Relaxed structures: amorphous In16Se84

A learned potential made each cell by melting and quenching, and DFT then relaxed it at 0 K.

A cell of the glass, with its volume free (In16Se84), relaxed in r2SCAN+rVV10:
100
Lattice="14.3522 0 0 0 14.3522 0 0 0 14.3522" pbc="T T T"
Se 3.128 1.165 0.229
Se 8.095 6.608 0.298
Se 4.645 9.109 0.353
Se 9.669 2.522 0.644
Se 3.935 5.532 1.002
Se 1.057 10.381 1.021
Se 13.392 1.784 1.099
Se 7.372 10.977 1.448
Se 10.494 14.279 1.433
In 3.402 11.778 1.462
Se 1.764 13.957 1.526
Se 12.571 5.484 1.577
Se 1.789 4.823 1.652
In 9.997 5.083 1.686
Se 12.259 8.693 1.838
Se 11.695 10.959 1.815
Se 3.9 7.682 2.035
Se 6.519 1.996 2.094
Se 5.967 12.667 2.257
Se 3.044 2.366 2.914
Se 7.322 9.33 3.11
Se 10.458 7.807 3.197
Se 14.296 12.502 3.203
In 13.006 0.362 3.396
Se 9.472 13.828 3.424
Se 4.931 0.964 3.517
Se 8.266 2.467 3.611
Se 8.4 4.791 3.719
Se 3.243 10.464 3.745
Se 12.507 4.754 3.811
Se 0.713 8.043 4.232
In 5.656 10.749 4.595
Se 0.232 2.091 4.686
Se 3.612 3.617 4.887
Se 11.56 6.761 4.915
Se 10.927 0.482 5.011
Se 1.705 4.901 5.194
In 1.287 11.716 5.411
Se 2.517 7.115 5.469
Se 3.055 13.841 5.517
Se 14.013 9.535 5.616
Se 6.151 5.457 5.965
Se 6.596 12.663 6.091
Se 7.554 7.379 6.168
Se 12.976 2.669 6.343
Se 10.548 11.658 6.359
Se 5.692 8.846 6.673
In 1.31 0.701 7.05
Se 13.861 13.097 6.986
Se 9.583 9.632 7.084
Se 3.102 10.377 7.175
Se 5.59 1.659 7.538
Se 4.627 5.258 7.729
In 4.264 12.763 7.683
In 7.307 10.749 7.781
Se 0.299 2.931 8.029
Se 10.316 3.878 8.029
Se 12.086 5.443 8.024
Se 7.802 1.164 8.126
Se 9.978 13.011 8.198
Se 5.151 3.361 9.124
Se 11.184 7.335 9.052
In 2.146 9.039 9.155
Se 0.911 6.673 9.318
Se 2.592 14.143 9.324
In 0.328 12.802 9.459
Se 11.044 2.243 9.571
Se 7.607 7.154 9.733
Se 14.241 10.192 9.749
Se 5.793 11.747 9.688
Se 11.163 12.209 10.089
In 7.063 14.003 10.147
Se 8.633 9.305 10.505
Se 12.673 13.921 10.714
Se 2.051 2.857 10.861
Se 3.874 8.58 11.07
Se 5.06 0.965 11.276
In 13.74 8.001 11.263
Se 9.551 2.511 11.356
In 2.454 6.346 11.426
Se 11.442 6.892 11.353
Se 6.417 6.405 11.506
Se 0.055 3.475 11.946
Se 8.788 13.4 12.032
Se 2.17 11.883 12.135
Se 3.582 4.158 12.163
Se 7.727 9.609 12.589
Se 12.656 10.75 12.619
Se 8.076 5.215 12.747
Se 6.46 1.768 12.983
Se 10.894 3.328 13.161
Se 0.834 7.239 13.324
In 2.381 9.403 13.265
Se 4.226 12.214 13.274
Se 12.971 0.252 13.674
Se 7.381 14.118 13.776
Se 10.803 11.194 13.983
In 0.142 12.432 13.987
Se 9.344 8.677 14.066
In 1.184 2.897 14.214

A cell of the glass, with its volume free (In16Se84), relaxed in r2SCAN+rVV10:
100
Lattice="14.3217 0 0 0 14.3217 0 0 0 14.3217" pbc="T T T"
Se 11.415 4.32 0.024
Se 6.497 12.379 0.224
Se 2.366 4.482 0.338
Se 13.451 14.179 0.606
Se 12.119 9.898 0.721
Se 7.196 6.182 0.798
Se 9.635 1.854 0.944
Se 0.922 7.091 0.968
Se 3.194 10.958 0.992
Se 0.62 2.863 1.057
Se 0.001 9.261 1.918
In 11.197 14.261 1.9
Se 4.53 1.194 2.012
Se 9.288 12.477 2.317
In 6.752 14.043 2.268
In 5.977 3.342 2.581
Se 10.871 8.83 2.556
Se 12.45 5.384 2.664
Se 8.321 1.817 2.914
Se 3.993 5.15 2.904
Se 0.074 3.858 3.044
Se 7.619 5.771 3.044
Se 6.854 9.507 3.225
Se 13.152 12.266 3.38
Se 3.18 8.903 3.631
Se 12.951 8.557 3.679
In 5.301 7.3 3.818
Se 14.177 14.311 3.927
Se 2.516 12.71 4.045
In 4.693 11.051 4.146
Se 12.088 1.189 4.194
Se 11.105 4.734 4.473
In 4.083 0.47 4.669
In 9.571 11.519 4.653
Se 6.282 13.125 4.671
Se 2.088 2.339 4.798
Se 10.055 6.791 5.098
Se 5.754 2.791 5.277
Se 8.081 9.463 5.257
In 3.402 4.664 5.53
Se 12.133 11.584 5.463
Se 1.103 6.131 5.622
In 2.726 8.134 6.325
Se 0.768 10.02 6.271
Se 7.836 2.694 6.437
Se 5.049 6.722 6.353
In 11.681 14.134 6.476
Se 9.023 13.272 6.665
Se 4.426 10.434 6.761
In 2.296 12.218 6.754
Se 11.171 7.824 6.936
Se 13.72 3.504 7.205
Se 0.019 13.925 7.237
Se 3.818 0.008 7.391
In 1.754 1.761 7.418
Se 8.003 4.651 7.651
Se 9.795 11.455 8.043
Se 10.711 1.632 8.127
Se 3.29 3.871 8.125
In 1.135 5.382 8.24
Se 5.906 11.459 8.363
Se 9.923 7.283 8.848
In 0.686 9.691 8.854
Se 12.62 2.594 9.062
Se 2.252 7.638 9.129
Se 6.946 9.574 9.202
Se 6.836 4.126 9.695
Se 10.984 5.355 9.681
Se 12.588 10.002 9.708
Se 2.21 11.631 9.722
In 0.377 13.404 9.81
Se 13.113 6.397 9.955
Se 5.075 5.58 10.056
Se 9.684 12.286 10.216
Se 7.112 0.602 10.268
Se 1.408 1.489 10.284
Se 3.747 1.159 10.633
Se 12.351 13.926 10.618
Se 7.351 12.63 10.658
Se 0.129 4.676 10.781
Se 5.457 9.169 11.062
Se 9.176 3.275 11.705
Se 6.141 7.065 11.666
Se 13.176 9.065 11.776
Se 9.617 9.095 12.071
Se 7.649 1.613 12.354
Se 2.715 4.046 12.427
Se 11.338 2.755 12.506
Se 3.796 1.88 12.877
In 12.525 12.884 12.925
Se 9.758 7.068 13.108
Se 14.14 10.796 13.097
Se 5.023 13.317 13.061
Se 9.916 12.675 13.292
Se 2.009 7.99 13.428
Se 12.09 6.427 13.545
Se 2.791 12.567 13.738
Se 9.632 10.501 14.103
Se 3.984 8.971 14.196
Se 6.386 4.182 14.293

A cell of the glass, with its volume free (In16Se84), relaxed in r2SCAN+rVV10:
100
Lattice="14.3479 0 0 0 14.3479 0 0 0 14.3479" pbc="T T T"
Se 2.458 2.853 0.014
Se 9.091 2.968 0.219
Se 3.581 7.692 0.183
Se 13.399 3.843 0.553
Se 10.42 10.056 0.624
Se 13.48 0.029 0.93
Se 9.518 13.39 1.105
Se 0.401 6.545 1.219
Se 2.905 12.916 1.161
Se 7.048 2.701 1.366
Se 12.687 10.445 1.444
Se 12.325 1.999 1.475
In 9.618 7.677 1.657
In 5.878 9.874 1.763
In 2.584 1.025 1.861
Se 3.356 9.238 1.915
Se 6.787 5.024 2.046
In 13.299 8.185 2.629
Se 7.272 7.894 2.701
Se 6.965 11.973 2.682
Se 9.284 0.758 2.752
Se 2.991 4.855 3.019
Se 0.651 4.985 3.04
Se 0.855 11.006 3.055
In 4.688 13.061 3.079
Se 4.905 1.336 3.285
Se 11.329 6.644 3.356
Se 1.105 1.379 3.992
Se 13.755 12.57 4.107
Se 11.117 0.313 4.205
Se 10.638 10.535 4.218
Se 9.675 3.626 4.299
Se 3.642 6.696 4.343
Se 0.493 9.101 4.541
In 6.239 5.57 4.59
Se 3.341 11.607 4.879
In 3.303 2.387 5.188
In 9.845 12.77 5.425
Se 8.947 9.458 5.541
Se 11.467 2.866 5.743
Se 8.69 5.098 5.822
In 1.318 13.57 5.839
In 10.395 7.164 5.853
Se 6.302 8.015 5.956
In 12.953 10.623 6.01
Se 7.554 1.144 6.223
Se 7.405 13.129 6.203
Se 5.296 3.827 6.381
Se 1.351 4.093 6.446
Se 12.229 4.923 6.678
In 3.396 5.666 6.85
Se 4.631 11.289 6.883
Se 3.325 0.514 7.165
Se 13.661 0.762 7.287
Se 12.2 8.441 7.353
Se 0.731 11.48 7.526
Se 11.218 12.122 7.577
Se 3.342 9.558 7.731
Se 5.009 7.683 7.88
Se 8.678 2.024 8.04
In 1.416 2.044 8.104
Se 0.862 6.956 8.234
In 9.928 9.771 8.164
Se 8.77 7.194 8.331
Se 12.013 5.268 9.033
In 13.511 13.056 9.011
Se 7.55 10.429 9.208
Se 7.382 12.765 9.39
Se 6.868 2.633 9.532
Se 3.692 4.425 9.639
Se 9.807 5.555 9.696
Se 0.823 8.438 9.953
Se 11.482 1.921 10.224
Se 11.213 13.991 10.37
Se 2.049 2.949 10.506
Se 4.029 12.009 10.5
Se 13.293 10.61 10.562
Se 11.073 10.024 10.815
Se 0.809 13.847 10.964
Se 3.718 6.119 11.256
Se 7.138 7.197 11.277
Se 3.884 0.963 11.5
Se 1.917 11.847 11.469
Se 7.571 1.965 11.627
Se 14.242 6.991 11.61
Se 13.274 2.393 11.686
Se 7.347 13.064 11.737
Se 5.799 5.483 12.209
Se 5.009 13.225 12.355
Se 8.594 3.974 12.508
Se 4.025 9.11 12.731
Se 12.237 4.206 12.837
In 11.411 8.565 13.002
Se 7.812 8.369 13.14
Se 12.613 13.837 13.139
Se 4.503 2.353 13.29
Se 6.065 10.138 13.337
Se 14.005 8.567 13.368
Se 10.276 14.208 13.41
Se 10.193 6.417 13.755

A cell of the glass, with its volume free (In16Se84), relaxed in r2SCAN+rVV10:
100
Lattice="14.3495 0 0 0 14.3495 0 0 0 14.3495" pbc="T T T"
Se 6.921 1.722 0.143
Se 3.074 1.958 0.217
Se 10.682 1.318 0.515
Se 3.89 5.663 0.463
Se 10.431 8.793 0.591
In 2.848 13.719 0.61
Se 14.167 3.446 0.736
Se 2.194 8.771 0.651
Se 4.736 11.86 0.729
In 9.211 13.511 0.975
Se 0.365 10.149 1.058
Se 13.663 6.612 1.82
Se 5.831 0.893 2.033
Se 3.232 4.205 2.165
Se 13.591 1.785 2.27
Se 10.355 11.579 2.295
Se 13.206 8.802 2.413
Se 12.563 12.431 2.405
Se 8.355 7.28 2.507
Se 8.809 3.41 2.556
Se 6.554 4.023 2.663
Se 4.992 11.94 3.039
Se 1.825 13.476 3.047
Se 7.597 14.131 3.066
Se 1.267 1.358 3.424
Se 6.534 6.266 3.572
Se 0.293 5.576 3.735
Se 2.592 5.951 3.713
Se 4.179 9.872 3.839
Se 10.174 6.927 3.984
Se 9.824 3.611 4.681
Se 13.001 12 4.661
Se 4.354 1.155 4.806
Se 7.862 11.423 4.758
Se 0.75 8.963 5.032
Se 5.862 2.653 5.402
Se 11.738 13.643 5.779
Se 9.535 1.582 5.865
Se 13.858 2.538 5.981
In 9.185 8.008 6.149
Se 6.605 7.518 6.228
Se 2.71 7.923 6.174
Se 6.295 12.494 6.186
Se 13.354 8.241 6.265
Se 9.494 10.632 6.314
In 4.454 10.533 6.412
Se 4.664 4.418 6.669
Se 2.523 3.561 6.772
Se 12.371 4.131 6.907
Se 13.301 0.517 7.046
Se 8.01 4.593 7.211
Se 2.287 11.549 7.407
Se 7.967 2.219 7.526
Se 13.059 10.602 7.825
Se 5.997 9.001 8.012
Se 10.671 6.983 8.051
Se 4.775 0.261 8.233
Se 1.893 7.295 8.235
In 7.712 11.112 8.442
Se 8.854 13.547 8.7
In 3.035 2.108 8.896
In 0.991 9.664 9.03
Se 12.458 3.652 9.212
Se 7.375 5.364 9.34
In 11.481 9.076 9.365
Se 12.852 12.507 9.427
In 3.182 12.857 9.614
Se 1.131 0.486 9.656
Se 13.005 5.728 10.135
In 6.615 14.009 10.056
Se 5.754 11.571 10.268
Se 9.437 5.632 10.395
Se 9.357 10.153 10.372
Se 0.955 5.473 10.697
In 10.409 12.626 10.742
Se 7.161 2.066 10.945
Se 11.339 0.88 10.967
Se 3.415 3.396 11.143
Se 13.418 8.789 11.059
Se 2.041 10.892 11.129
In 13.833 11.406 11.703
Se 6.899 7.918 11.897
Se 5.364 6.18 11.962
In 1.728 1.278 12.157
Se 3.942 13.874 12.151
In 9.269 1.402 12.473
In 5.019 1.894 12.624
Se 8.923 4.352 12.56
Se 1.958 8.027 12.81
Se 13.817 2.688 12.871
Se 8.193 13.298 12.931
Se 0.99 5.815 12.99
Se 11.617 11.94 13.069
In 12.482 0.186 13.294
Se 11.256 7.304 13.291
Se 0.527 13.421 13.46
Se 10.812 5.071 13.807
Se 6.018 4.939 13.885
Se 6.599 8.992 14.011
Se 8.633 10.069 13.975

A cell of the glass, with its volume free (In16Se84), relaxed in r2SCAN+rVV10:
100
Lattice="14.3265 0 0 0 14.3265 0 0 0 14.3265" pbc="T T T"
Se 6.483 1.387 0.129
Se 5.919 4.902 0.272
Se 13.087 5.611 0.346
Se 3.249 13.823 0.693
Se 9.888 4.757 0.818
Se 5.594 11.336 0.815
Se 1.738 9.951 1.044
In 2.54 2.004 1.095
In 6.827 9.083 1.242
Se 9.162 12.159 1.229
In 0.642 13.123 1.302
Se 0 1.468 1.401
In 8.371 2.659 1.497
Se 10.361 0.918 1.708
Se 9.425 9.81 1.675
Se 12.667 11.45 1.676
Se 13.974 9.482 1.992
Se 3.988 6.907 2.076
Se 6.36 6.862 2.46
Se 3.891 3.391 2.776
Se 9.529 6.839 3.038
In 4.477 13.495 2.965
Se 6.928 14.283 3.081
Se 0.929 5.486 3.413
Se 12.006 3.794 3.55
Se 7.37 3.662 3.767
Se 1.394 12.59 3.817
Se 3.246 8.238 3.897
Se 2.057 3.476 4.219
Se 4.329 11.245 4.381
Se 6.492 10.205 4.475
Se 12.67 0.239 4.636
In 9.713 4.579 4.577
Se 10.004 8.431 4.747
Se 14.179 11.075 4.698
In 7.656 12.487 4.859
Se 3.559 0.684 4.993
Se 9.263 1.53 5.094
Se 13.024 2.452 5.216
Se 13.823 5.703 5.199
Se 10.197 12.035 5.178
In 6.211 1.538 5.28
Se 4.37 7.521 5.748
Se 10.678 14.228 6.027
Se 8.761 7.595 6.579
In 4.232 13.009 6.555
Se 2.794 5.819 6.684
Se 13.58 12.248 6.694
Se 0.821 7.061 6.8
Se 12.561 8.842 6.936
Se 9.825 5.511 7.003
Se 6.718 13.759 6.965
Se 5.462 3.366 7.088
Se 0.916 0.519 7.514
Se 1.799 2.614 7.947
Se 3.155 11.139 7.969
Se 13.985 10.359 8.069
Se 8.725 11.078 8.161
In 10.423 9.125 8.398
Se 4.105 2.123 8.518
Se 11.091 2.874 8.506
Se 12.483 4.751 8.845
Se 6.74 6.702 8.858
Se 5.795 8.823 9.024
Se 3.24 5.455 9.166
Se 8.912 3.331 9.342
Se 12.072 13.681 9.376
Se 14.251 0.049 9.717
Se 7.334 10.43 9.946
Se 12.178 11.336 9.996
Se 2.333 11.948 10.013
Se 5.927 14.189 10.133
Se 1.842 6.686 10.433
Se 10.184 7.503 10.448
Se 6.124 5.188 10.572
Se 8.223 14.205 10.624
Se 13.417 4.619 10.972
Se 8.651 2.083 11.305
Se 3.263 8.281 11.564
Se 3.958 11.437 11.632
Se 1.687 2.266 11.693
Se 10.448 11.736 11.829
Se 13.459 8.898 12.041
In 9.223 9.342 12.044
Se 4.776 13.628 12.096
In 12.13 6.479 12.323
Se 11.769 2.062 12.578
In 7.275 6.1 12.696
Se 9.69 5.034 12.81
Se 6.837 8.644 12.903
Se 0.183 12.783 12.988
In 14.058 1.101 13.102
Se 5.564 3.026 13.077
Se 2.777 3.611 13.216
In 1.363 8.352 13.325
In 12.463 11.025 13.393
Se 10.671 0.328 13.769
Se 7.428 12.223 13.966
Se 1.051 5.872 14.29
Se 10.7 8.802 14.264

A cell of the glass, with its volume free (In16Se84), relaxed in r2SCAN+rVV10:
100
Lattice="14.3063 0 0 0 14.3063 0 0 0 14.3063" pbc="T T T"
Se 11.976 8.312 0.004
Se 9.577 -0.001 0.37
Se 2.881 7.282 0.495
Se 2.034 13.84 0.523
Se 1.798 3.752 0.665
Se 14.207 5.299 0.841
In 5.459 6.209 0.77
Se 14.25 10.487 0.79
Se 5.06 0.656 1.068
Se 7.988 5.25 1.424
Se 12.944 0.023 1.636
Se 7.127 1.417 1.825
In 3.735 9.385 1.819
Se 11.081 3.247 1.966
Se 11.644 7.269 2.06
In 0.963 12.138 2.498
Se 9.515 8.091 2.649
Se 5.983 8.245 2.605
Se 2.636 3.326 2.729
Se 11.366 11.373 2.894
Se 4.709 4.594 2.962
Se 13.734 1.653 3.163
Se 9.762 2.333 3.615
In 7.516 3.838 3.644
Se 2.917 10.932 3.724
Se 0.63 8.157 3.78
Se 9.97 9.899 4.087
Se 0.201 5.909 4.345
Se 13.263 11.266 4.345
Se 0.791 0.11 4.372
In 5.243 6.664 4.622
Se 12.211 5.501 4.652
Se 7.61 12.971 4.71
Se 4.127 13.709 4.71
Se 6.833 10.826 5.081
Se 4.312 1.705 5.255
Se 7.56 5.767 5.501
Se 9.857 13.133 5.527
Se 6.602 2.102 5.637
Se 13.352 13.317 5.553
In 1.77 8.881 5.985
Se 4.34 8.388 6.305
Se 0.627 3.422 6.463
Se 3.727 4.793 6.711
Se 13.049 2.08 6.834
Se 11.901 9.4 6.861
Se 11.824 5.714 6.968
Se 9.863 0.608 7.061
Se 10.446 7.614 7.146
Se 5.842 10.924 7.277
Se 1.666 11.152 7.253
In 3.944 12.975 7.268
In 6.327 4.217 7.45
In 2.688 2.548 7.92
Se 1.8 0.069 8.016
Se 1.058 7.398 8.099
Se 7.625 12.168 8.291
Se 8.963 3.698 8.385
In 3.711 6.788 8.5
Se 12.74 12.424 8.558
Se 5.682 0.19 8.938
Se 12.369 2.733 8.991
Se 6.376 6.414 9.044
Se 8.99 10.405 8.972
Se 12.59 10.098 9.074
Se 5.045 2.438 9.239
Se 9.453 14.162 9.258
In 1.15 9.704 9.478
Se 3.763 9.64 10.25
Se 4.483 11.958 10.212
Se 11.536 13.471 10.236
Se 11.916 5.852 10.284
In 2.378 13.573 10.417
Se 13.72 1.56 10.47
Se 8.77 2.845 10.502
Se 1.431 2.959 10.573
Se 7.863 9.643 10.909
Se 10.686 7.66 11.019
Se 3.203 6.198 11.073
Se 14.24 6.278 11.153
Se 0.551 11.883 11.259
In 5.847 5.587 11.48
Se 14.279 8.464 11.785
Se 2.538 1.416 11.949
Se 8.507 4.692 11.944
Se 7.264 0.949 12.291
Se 7.87 11.441 12.393
In 3.95 8.389 12.622
Se 6.467 7.683 13.019
Se 13.321 4.858 13.126
Se 10.145 7.193 13.236
Se 5.514 14.121 13.194
Se 5.011 3.982 13.436
In 1.717 11.439 13.531
Se 11.185 12.74 13.716
Se 4.213 10.824 13.921
Se 9.617 11.032 13.959
Se 14.271 0.441 14.07
In 7.468 3.224 14.067
Se 10.309 2.157 14.197
